Relaxed structures: Co3Rh on amorphous Al2O3

The learned potential PET-MAD made the oxide and the electrode by melting and quenching. DFT then relaxed the atoms toward forces of 0.1 eV/Å.

A periodic stack of oxide and electrode (Al58Co77O87Rh26), relaxed in r2SCAN:
248
Lattice="10.5 0 0 0 10.5 0 0 0 26.4863" pbc="T T T"
O 7.663 3.298 0.084
O 7.881 0.573 0.226
O 8.642 5.874 0.151
Al 4.636 5.251 0.463
O 5.002 3.432 0.623
Al 7.368 7.128 0.63
O 5.579 6.701 0.693
O 2.896 5.362 0.885
O 4.303 0.781 1.002
O 3.464 8.626 0.995
Al 1.808 7.709 1.116
Al 2.61 10.253 1.203
O 0.365 6.458 1.261
Al 0.452 2.189 1.352
Al 6.585 3.32 1.503
O 6.735 8.712 1.528
O 1.098 9.26 1.724
O 1.262 3.618 1.817
Al 5.023 8.204 1.819
Al 8.248 0.782 1.893
O 1.875 1.237 1.903
O 6.721 1.676 2.342
O 8.052 6.829 2.33
O 9.564 1.884 2.404
Al 1.804 5.241 2.391
O 6.354 4.669 2.515
O 8.978 9.828 2.458
Al 5.115 0.888 2.564
Al 9.755 6.411 2.676
O 2.295 6.953 2.707
Al 7.907 8.542 2.893
Al 2.452 2.626 3.012
O 4.961 9.716 3.029
O 4.901 7.188 3.345
O 2.971 4.309 3.444
Al 0.251 9.311 3.359
O 4.082 1.922 3.544
O 0.282 5.334 3.6
Al 6.181 5.922 3.709
O 9.685 7.849 3.801
Al 10.08 1.704 4.11
Al 3.099 7.594 4.154
O 1.862 8.993 4.233
O 1.25 2.233 4.27
O 7.168 8.572 4.514
O 10.133 0.012 4.575
Al 5.529 9.305 4.683
O 7.578 5.987 4.916
O 8.755 2.436 5.015
Al 3.609 4.791 5.004
O 5.854 0.538 5.128
O 5.262 5.243 5.111
Al 4.543 1.863 5.308
Al 0.815 5.511 5.272
O 2.504 6.173 5.259
Al 8.603 7.438 5.322
O 4.008 8.708 5.421
Al 7.262 1.571 5.674
Al 2.51 9.715 5.727
O 6.12 2.905 5.78
O 3.019 0.893 5.914
O 3.393 3.263 5.877
Al 1.763 2.332 6.018
O 0.703 3.958 6.108
Al 6.73 4.676 6.053
O 10.18 6.557 6.099
Al 9.847 10.37 6.381
Al 9.623 3.132 6.533
O 0.168 1.569 6.583
O 9.072 8.652 6.571
O 1.014 9.448 6.681
O 8.204 0.613 6.77
O 8.354 4.31 6.825
Al 0.192 7.952 7.212
Co 3.855 2.741 7.794
Co 9.737 5.693 8.061
Co 5.715 6.302 8.192
Co 7.862 7.689 8.244
Co 7.493 4.936 8.517
Co 7.752 0.292 8.618
Co 10.397 1.873 8.592
Rh 1.53 3.865 8.615
Co 3.756 5.012 8.639
Rh 1.771 6.506 8.647
Co 5.681 3.69 8.952
Rh 2.263 1.203 9.134
Rh 5.359 1.175 9.084
Rh 0.122 10.096 9.185
Rh 5.876 9.077 9.258
Co 9.337 3.689 9.385
Co 10.351 7.669 9.544
Rh 4.014 7.264 9.742
Rh 2.417 9.195 9.834
Co 7.469 2.317 9.902
Co 3.629 2.894 10.081
Co 8.574 6.263 10.144
Rh 8.441 9.054 10.212
Co 0.222 5.291 10.253
Co 6.411 6.887 10.358
Co 9.339 1.119 10.638
Co 0.813 2.719 10.713
Co 4.875 5.035 10.68
Co 7.122 4.505 10.951
Co 1.668 7.149 11.054
Co 6.63 0.082 11.201
Rh 4.026 0.377 11.177
Rh 2.408 4.641 11.222
Co 5.572 2.59 11.323
Co 0.322 9.198 11.526
Co 1.513 0.71 11.674
Rh 9.21 3.602 11.826
Co 9.929 7.118 11.786
Rh 5.197 8.56 11.972
Co 3.638 6.578 12.104
Co 7.58 7.986 12.177
Co 3.147 2.37 12.302
Co 2.639 9.079 12.332
Co 7.588 1.742 12.404
Co 8.804 10.118 12.469
Co 5.934 6.13 12.582
Co 0.431 5.227 12.651
Co 4.45 4.192 12.851
Co 9.991 1.516 12.96
Rh 8.392 5.882 13.226
Co 1.188 3.119 13.257
Rh 6.837 3.908 13.439
Co 1.361 7.464 13.441
Rh 5.252 1.674 13.647
Co 9.418 8.241 13.681
Co 4.258 10.028 13.708
Co 0.611 9.953 13.798
Co 2.532 5.285 13.878
Rh 6.824 10.024 13.886
Co 2.353 0.971 14.041
Co 4.003 7.457 14.109
Co 9.55 3.854 14.299
Co 6.638 7.569 14.305
Co 3.217 3.117 14.706
Co 10.428 6.064 14.704
Rh 7.901 1.947 14.854
Co 2.564 9.044 14.931
Rh 5.059 5.477 14.95
Co 9.079 10.157 15.046
Rh 0.113 1.739 15.324
Co 5.487 3.151 15.554
Co 1.084 4.188 15.551
Co 7.739 5.024 15.63
Co 8.647 7.382 15.612
Co 0.432 8.237 15.62
Co 2.18 6.631 15.801
Rh 5.066 8.924 15.814
Co 3.748 0.597 15.902
Co 6.116 0.859 16.175
Co 1.287 10.324 16.372
Co 6.527 6.89 16.542
Co 7.312 9.333 16.639
Co 2.171 2.143 16.736
Rh 3.347 4.422 16.848
Rh 9.349 3.501 16.864
Co 8.506 0.977 17.091
Co 4.242 6.729 17.052
Rh 10.447 6.124 17.15
Co 3.059 8.66 17.248
Co 9.635 9.39 17.176
Co 7.068 2.941 17.26
Co 5.768 4.79 17.322
Co 0.233 1.299 17.846
Rh 4.546 2.215 17.784
Co 1.082 3.882 17.85
Co 8.272 7.538 17.862
Co 5.189 10.234 18.026
Co 2.794 0.31 18.122
Co 1.018 8.484 18.05
Co 2.196 6.209 18.173
Rh 5.725 7.995 18.545
Co 6.755 1.264 18.765
Co 7.978 9.706 18.864
Al 8.623 4.558 19.046
O 9.136 6.279 18.989
O 10.249 0.936 19.722
O 2.603 0.381 20.075
Al 0.923 10.239 20.121
Al 3.511 1.98 20.222
O 9.801 3.651 20.224
Al 9.822 7.316 20.244
O 0.792 8.444 20.152
O 7.349 4.821 20.281
O 7.415 2.154 20.408
Al 9.156 2.014 20.493
O 0.896 6.075 20.483
O 8.614 8.71 20.45
O 4.754 3.323 20.573
O 2.242 3.399 20.784
O 6.052 7.483 20.806
Al 0.755 4.358 20.91
Al 6.429 3.53 21.159
Al 1.947 7.339 21.216
O 3.327 8.53 21.341
O 3.36 6.068 21.392
Al 3.612 4.34 21.451
Al 7.216 8.751 21.521
Al 7.263 6.146 21.563
O 9.08 6.393 21.607
Al 4.558 7.327 21.798
Al 2.93 10.181 21.925
O 1.12 10.387 21.903
O 3.832 1.213 21.992
O 6.643 10.253 22.006
O 9.178 1.361 22.173
O 6.063 5.042 22.285
O 0.461 4.633 22.646
Al 7.456 1.09 22.689
O 6.357 2.475 22.732
Al 10.234 6.268 22.902
O 1.024 7.53 22.866
O 7.347 7.621 22.874
Al 0.091 0.723 23.003
O 3.991 3.842 23.114
Al 4.67 2.201 23.165
O 4.85 7.028 23.523
O 2.955 9.508 23.67
O 0.851 2.129 23.811
Al 5.075 5.22 23.84
Al 0.116 3.733 24.111
Al 1.386 8.708 24.265
O 7.858 0.72 24.387
O 9.463 6.021 24.408
Al 6.421 7.526 24.372
O 0.373 10.201 24.418
O 8.934 3.392 24.511
O 4.567 1.379 24.747
O 6.588 5.622 24.821
Al 4.019 10.132 24.927
O 5.587 9.343 25.002
Al 1.259 1.195 25.309
Al 8.097 4.806 25.329
O 4.01 5.02 25.279
O 0.825 4.728 25.439
Al 7.225 9.914 25.534
Al 8.512 1.956 25.638
O 7.635 8.161 25.609
O 1.172 7.645 25.72
O 2.491 0.026 25.906
O 2.485 2.638 25.925
Al 2.449 4.415 25.933
Al 10.364 6.27 25.975
O 10.324 1.758 26.261
Al 4.114 2.096 26.333

A periodic stack of oxide and electrode (Al58Co77O87Rh26), relaxed in r2SCAN:
248
Lattice="10.5 0 0 0 10.5 0 0 0 25.8363" pbc="T T T"
O 10.155 10.015 0.025
O 7.653 8.262 0.098
Al 9.941 3.194 0.517
O 6.996 5.527 0.718
O 1.919 5.771 0.656
Al 0.287 6.196 0.76
O 4.29 1.525 1.148
O 1.241 3.088 1.149
O 4.126 4.418 1.246
O 9.123 1.746 1.293
O 6.739 0.046 1.392
O 6.558 3.015 1.369
O 9.856 4.809 1.379
O 2.592 9.378 1.355
Al 4.962 10.216 1.418
Al 9.991 0.213 1.659
Al 7.442 1.576 1.812
Al 7.32 8.853 1.775
O 0.274 7.581 1.909
O 5.541 8.452 1.878
Al 4.886 2.974 1.972
Al 2.805 5.306 2.064
O 0.959 0.848 2.268
Al 1.873 8.144 2.387
O 8.975 9.475 2.438
Al 7.005 5.75 2.482
O 3.109 6.963 2.683
O 7.822 7.322 2.682
Al 2.511 0.16 2.868
Al 1.374 2.663 2.87
Al 9.578 4.59 3.117
Al 4.762 7.44 3.102
O 4.301 10.375 3.1
Al 9.465 7.79 3.195
O 7.858 4.428 3.281
O 5.492 5.875 3.33
O 2.13 4.35 3.399
O 7.33 1.614 3.533
O 10.292 3.087 3.613
O 5.269 3.231 3.646
O 1.657 9.277 3.727
O 2.576 1.715 3.768
O 9.905 6.107 3.826
Al 7.026 3.245 4.334
O 4.771 8.287 4.635
O 9.769 0.562 4.715
Al 4.997 10.049 4.695
Al 4.759 4.471 4.838
O 9.977 8.272 4.906
Al 8.001 0.788 4.968
Al 0.449 9.749 4.992
Al 10.101 2.292 5.237
O 6.669 10.201 5.248
Al 2.183 4.58 5.289
O 3.615 5.804 5.256
Al 2.775 1.828 5.543
O 8.341 2.561 5.463
Al 9.998 6.553 5.545
O 6.331 4.295 5.617
O 3.546 3.428 5.675
O 4.002 0.465 5.816
O 1.187 2.891 5.754
O 1.609 0.159 5.96
O 0.93 5.64 5.952
Al 4.361 7.212 5.995
O 8.529 5.995 6.285
O 5.834 6.702 6.745
Al 6.97 5.362 6.87
O 3.361 8.313 6.897
Al 2.96 10.051 7.028
Co 6.717 10.163 7.237
Rh 8.689 1.913 7.579
Co 0.528 3.029 7.694
Rh 0.402 0.138 7.798
Co 0.715 5.379 7.877
Co 8.98 6.553 8.114
Rh 6.788 7.905 8.259
Co 6.399 1.535 8.47
Co 0.137 8.214 8.456
Rh 2.461 7.081 8.602
Rh 2.394 1.865 8.714
Co 2.786 4.483 8.712
Co 4.502 8.758 8.725
Co 8.61 10.168 8.668
Co 4.428 0.582 8.912
Co 6.695 3.794 8.913
Co 4.554 3.033 9.085
Rh 9.149 4.072 9.162
Rh 4.899 5.755 9.354
Co 2.316 9.734 9.424
Co 10.377 1.759 9.616
Co 0.949 3.837 9.943
Co 7.458 5.889 9.907
Co 10.394 6.104 9.939
Co 6.512 9.954 9.854
Co 8.112 1.766 9.99
Rh 8.654 8.088 10.095
Co 0.016 9.995 10.149
Co 1.164 7.88 10.543
Co 6.019 7.746 10.588
Co 3.567 7.911 10.659
Co 5.88 1.707 10.89
Co 2.95 3.182 10.93
Rh 2.408 5.693 10.935
Co 1.961 1.093 10.964
Rh 4.282 10.188 11.145
Co 5.079 4.019 11.198
Rh 7.443 3.761 11.274
Co 8.301 10.369 11.294
Co 9.849 3.053 11.588
Co 9.187 5.489 11.8
Co 4.537 6.183 11.907
Co 1.741 9.539 11.872
Co 9.919 8.75 12.077
Co 7.431 8.463 12.324
Rh 10.436 0.715 12.451
Co 0.972 4.367 12.504
Co 0.595 6.733 12.499
Co 4.142 1.842 12.56
Co 8.105 1.762 12.557
Rh 6.798 6.027 12.624
Co 5.098 8.33 12.75
Co 2.786 7.731 12.879
Rh 6.171 0.138 12.979
Co 1.787 2.266 13.005
Rh 3.528 4.21 13.196
Co 5.98 3.064 13.421
Co 8.32 4.041 13.525
Rh 3.249 10.295 13.587
Rh 9.049 7.244 13.754
Co 8.659 10.015 13.758
Co 0.698 9.036 14.039
Co 10.089 2.553 14.165
Co 1.986 5.96 14.172
Co 10.145 5.143 14.408
Rh 4.501 6.48 14.464
Co 6.796 7.633 14.62
Co 1.109 0.758 14.763
Rh 7.717 1.783 14.941
Co 1.538 3.798 14.941
Co 6.623 4.915 14.897
Co 5.24 1.185 15.031
Co 3.078 2.033 15.005
Co 4.94 9.035 14.977
Co 2.572 8.074 15.247
Co 6.994 9.988 15.443
Co 4.303 4.024 15.57
Co 0.393 7.144 15.601
Co 9.001 8.741 15.731
Co 8.677 3.938 15.854
Co 9.6 0.492 15.968
Co 3.218 10.269 15.989
Rh 8.455 6.339 16.229
Co 6.2 3.035 16.411
Co 2.773 5.721 16.393
Co 0.896 9.421 16.47
Co 0.033 2.614 16.557
Co 5.522 5.911 16.662
Rh 0.308 5.052 16.937
Co 6.75 8.028 16.916
Co 2.42 3.45 17.009
Co 1.742 1.177 17.075
Rh 4.223 7.849 17.059
Co 5.37 10.117 17.149
Rh 4.271 1.723 17.303
Rh 8.342 2.159 17.591
Co 7.204 4.711 17.579
Rh 1.666 7.443 17.703
Rh 7.97 10.027 17.702
Co 9.744 8.087 17.801
Co 4.531 4.198 17.987
Co 10.444 0.058 18.213
Co 2.928 9.951 18.177
O 2.713 3.611 18.984
Al 9.147 4.184 19.248
O 3.688 8.403 19.177
Al 1.736 2.155 19.37
O 7.475 4.955 19.436
Al 5.302 9.112 19.535
Al 2.602 5.225 19.66
O 6.874 10.02 19.736
O 8.328 2.477 19.802
O 4.376 5.404 19.759
O 6.337 7.568 19.787
O 9.557 8.035 19.806
O 0.237 3.154 19.852
Al 6.062 5.826 19.987
O 1.811 6.817 19.986
Al 7.88 8.502 19.955
O 0.548 0.675 20.095
Al 7.192 1.175 20.302
O 9.868 5.326 20.525
Al 0.122 6.913 20.589
Al 9.752 1.767 20.668
Al 3.145 8.015 20.813
O 2.697 1.613 20.98
O 5.742 1.706 20.993
O 4.582 9.346 21.209
O 8.616 0.514 21.286
Al 1.629 0.281 21.434
O 1.989 4.618 21.357
Al 0.287 4.168 21.544
O 1.874 9.041 21.458
Al 4.249 1.996 21.759
O 6.3 5.706 21.817
O 7.785 8.397 21.767
O 3.583 6.849 22.077
O 10.249 2.578 22.158
O 4.488 3.718 22.247
Al 3.322 5.087 22.346
O 0.197 7.178 22.383
Al 6.703 7.269 22.555
Al 8.409 9.879 22.606
O 7.529 3.079 22.842
Al 6.151 4.189 22.76
Al 5.173 9.859 22.786
O 0.829 0.059 22.99
Al 0.95 8.71 22.995
O 4.289 0.894 23.213
O 9.98 4.758 23.162
O 6.803 10.424 23.158
O 5.391 8.16 23.398
Al 9.32 3.117 23.604
Al 9.544 6.387 23.559
O 9.546 8.972 23.633
Al 7.232 1.529 23.709
O 8.925 1.128 23.94
O 7.726 6.625 23.879
Al 3.814 7.233 23.914
O 3.119 5.507 24.019
O 2.394 8.464 24.217
Al 0.11 0.708 24.485
O 5.799 4.54 24.481
O 0.291 2.558 24.794
O 3.482 3.009 24.934
Al 4.518 1.468 25.04
O 6.189 2.042 24.955
O 1.903 0.724 25.219
O 8.585 3.595 25.222
O 10.066 6.964 25.187
Al 4.136 4.831 25.287
Al 9.272 8.576 25.319
O 4.811 6.697 25.362
Al 6.617 6.825 25.4
Al 1.951 2.458 25.526
Al 2.745 9.709 25.47
O 4.461 10.13 25.463
Al 6.917 3.842 25.69

A periodic stack of oxide and electrode (Al58Co77O87Rh26), relaxed in r2SCAN:
248
Lattice="10.5 0 0 0 10.5 0 0 0 26.6377" pbc="T T T"
Al 3.512 6.191 0.249
O 6.846 3.878 0.286
O 9.649 4.811 0.305
Al 0.9 0.801 0.485
Al 6.368 2.178 0.48
O 7.136 6.375 0.47
O 3.426 4.49 0.575
O 4.604 1.754 0.679
Al 4.124 0.01 0.838
O 2.301 10.157 0.871
Al 3.288 2.899 1.034
O 1.633 6.432 0.969
Al 1.75 8.242 1.073
Al 8.094 5.065 1.219
Al 6.285 7.881 1.161
O 10.376 8.545 1.304
Al 0.258 5.559 1.472
O 4.714 6.939 1.528
O 5.512 9.698 1.604
O 0.243 1.504 1.956
O 6.848 1.646 2.087
O 9.316 6.365 2.243
O 7.234 8.02 2.617
O 8.681 10.092 2.563
Al 6.897 10.385 2.616
O 2.896 2.606 2.72
O 0.828 4.416 2.651
O 2.556 8.15 2.698
Al 9.103 8.302 2.718
O 7.907 4.366 2.811
Al 1.128 2.711 2.982
Al 3.888 6.909 3.121
Al 9.793 0.779 3.386
Al 7.143 2.871 3.39
O 3.29 5.335 3.653
Al 8.633 5.767 3.859
O 8.454 1.884 4.076
O 5.533 3.187 4.115
Al 3.67 3.537 4.121
Al 1.691 8.7 4.12
Al 1.379 5.277 4.247
O 0.254 9.742 4.163
O 6.508 9.921 4.243
O 0.5 1.815 4.332
O 8.954 7.646 4.383
O 4.843 7.689 4.435
Al 6.674 7.968 4.376
O 7 6.138 4.621
O 10.059 5.157 4.718
O 1.46 7.038 4.803
O 1.997 3.755 4.965
O 2.874 9.587 5.063
O 3.798 2.03 5.447
O 8.015 3.839 5.829
Al 4.075 8.496 5.815
Al 8.505 2.084 5.899
Al 1.196 2.417 5.861
Al 5.412 2.727 5.977
Al 0.014 10.137 5.966
Al 6.754 10.265 5.973
O 8.913 0.304 6.099
Al 6.894 5.174 6.124
O 7.173 8.502 6.131
Al 3.267 0.486 6.203
Al 8.742 7.725 6.165
O 6.73 1.55 6.251
O 1.401 0.678 6.442
Al 9.635 4.696 6.404
O 4.934 9.95 6.438
O 5.405 4.398 6.502
O 10.398 8.399 6.537
O 10.126 2.916 6.573
Al 1.319 7.09 6.646
O 8.41 6.09 6.784
O 2.989 7.621 6.876
O 0.632 5.533 7.053
Rh 3.572 2.578 8.085
Co 0.938 3.147 8.233
Co 4.311 10.423 8.403
Co 10.268 8.191 8.553
Co 2.636 8.633 8.567
Co 2.026 0.734 8.712
Co 5.833 1.797 8.807
Co 2.721 4.897 8.851
Rh 8.447 6.038 9.029
Co 0.415 5.217 9.144
Co 5.073 8.38 9.158
Co 9.216 3.591 9.326
Co 10.367 1.467 9.456
Rh 6.813 3.958 9.478
Co 5.836 6.159 9.543
Co 7.255 8.128 9.725
Rh 8.859 9.969 9.652
Co 7.935 1.629 9.915
Co 3.7 6.733 10.006
Co 0.857 9.652 9.972
Co 2.143 2.933 10.139
Co 4.407 3.984 10.133
Co 6.091 10.319 10.124
Rh 1.357 7.218 10.154
Rh 3.939 1.396 10.441
Co 9.414 7.721 10.632
Rh 3.428 9.405 10.781
Co 6.035 2.218 11.233
Co 0.139 3.205 11.163
Co 1.414 0.939 11.306
Rh 9.692 5.415 11.342
Co 7.259 5.909 11.354
Co 8.22 3.427 11.482
Rh 2.077 5.002 11.483
Co 9.491 1.21 11.65
Rh 5.661 8.018 11.715
Co 4.724 5.582 11.808
Co 7.634 9.876 11.838
Co 10.049 9.541 11.978
Co 2.949 7.258 12.204
Co 5.459 0.1 12.431
Co 3.915 3.281 12.358
Co 1.718 9.279 12.629
Rh 0.548 7.114 12.666
Co 1.636 2.874 12.931
Rh 6.306 4.079 12.893
Rh 8.416 7.728 12.897
Rh 3.162 0.839 13.006
Rh 7.57 1.622 13.111
Co 9.69 2.909 13.419
Co 3.93 9.046 13.39
Co 8.492 4.932 13.529
Co 0.416 4.832 13.658
Co 6.653 6.42 13.734
Rh 0.482 0.773 13.755
Co 5.325 2.077 13.864
Rh 4.407 6.745 14.024
Co 8.58 10.075 14.006
Co 6.227 8.937 14.094
Rh 2.73 4.848 14.186
Co 10.44 8.841 14.347
Co 3.268 2.482 14.761
Co 9.773 6.464 14.765
Co 1.932 7.34 14.788
Co 5.054 4.398 14.978
Co 2.136 9.795 14.95
Co 7.199 3.072 15.235
Rh 4.521 0.198 15.297
Co 6.884 0.553 15.276
Co 9.12 1.624 15.275
Rh 0.916 2.891 15.511
Rh 8.071 8.052 15.539
Co 9.38 4.144 15.698
Co 7.341 5.379 15.684
Co 3.931 8.425 15.726
Co 5.792 7.074 16.076
Co 1.102 5.493 16.191
Co 0.584 0.368 16.29
Co 3.643 6.096 16.34
Co 5.165 2.376 16.398
Co 0.006 7.989 16.43
Co 3.157 3.901 16.689
Co 8.813 10.194 16.67
Rh 2.752 1.472 16.937
Co 6.352 9.258 16.88
Co 9.063 6.19 17.032
Co 7.289 1.505 17.321
Co 5.447 4.707 17.268
Co 2.059 7.477 17.307
Co 2.679 9.638 17.284
Rh 9.714 2.095 17.614
Rh 7.822 4.019 17.803
Rh 4.916 0.315 17.947
Co 6.904 6.515 17.945
Co 4.465 7.983 17.9
Co 10.325 4.539 17.97
Co 0.367 9.417 18.093
Co 1.519 3.078 18.197
Rh 8.574 8.37 18.251
Co 2.374 5.348 18.353
Co 5.712 2.63 18.639
Co 0.197 6.834 18.562
Co 8.4 0.272 19.026
Al 0.465 0.926 19.461
O 7.255 7.342 19.799
O 4.217 8.453 19.757
O 1.317 2.36 19.973
O 1.238 9.75 19.968
Al 6.813 4.906 20.058
O 2.86 5.191 20.176
O 6.214 3.214 20.357
Al 5.622 7.652 20.462
Al 1.404 6.143 20.599
Al 2.78 9.085 20.561
O 9.712 0.442 20.682
O 5.399 5.859 20.736
O 10.356 7.217 20.692
Al 8.584 7.051 20.928
Al 10.228 9.164 21.001
O 2.354 7.529 21.341
Al 4.112 4.709 21.362
O 7.437 0.77 21.485
Al 1.373 3.089 21.535
O 7.983 5.472 21.498
O 5.91 8.922 21.647
O 0.847 4.828 21.836
O 8.637 8.586 21.82
Al 6.47 2.25 21.863
O 3.078 3.233 21.854
O 3.109 10.199 21.935
Al 9.125 1.396 22.182
O 0.464 1.824 22.473
O 8.083 2.915 22.548
Al 7.447 9.752 22.462
O 5.353 3.729 22.571
O 0.536 9.469 22.553
O 5.161 1.187 22.652
Al 4.815 9.867 22.702
O 3.779 5.701 22.897
Al 2.964 7.216 22.936
Al 1.67 0.337 23.01
Al 4.031 2.436 23.102
Al 8 4.605 23.063
Al 0.652 5.39 23.478
O 8.757 0.318 23.6
O 1.371 6.979 23.741
O 3.927 8.483 23.657
O 2.607 1.589 23.895
O 6.339 9.684 23.868
Al 4.893 4.854 23.99
O 9.465 5.121 23.961
Al 0.502 8.555 24.06
O 6.739 5.012 24.285
O 4.004 3.435 24.648
O 1.726 9.757 24.638
O 1.187 4.24 24.757
Al 2.358 2.93 25.038
O 9.777 8.115 25.138
Al 8.792 1.06 25.185
Al 3.258 9.08 25.16
O 9.418 2.592 25.295
Al 9.981 4.133 25.372
O 4.756 5.915 25.525
Al 6.366 9.977 25.547
O 4.592 10.014 25.832
O 7.093 1.075 25.909
Al 6.339 5.325 25.977
O 9.909 0.154 26.291
O 2.942 7.876 26.345
Al 9.291 8.971 26.52
O 1.948 2.205 26.609
O 7.417 8.935 26.588
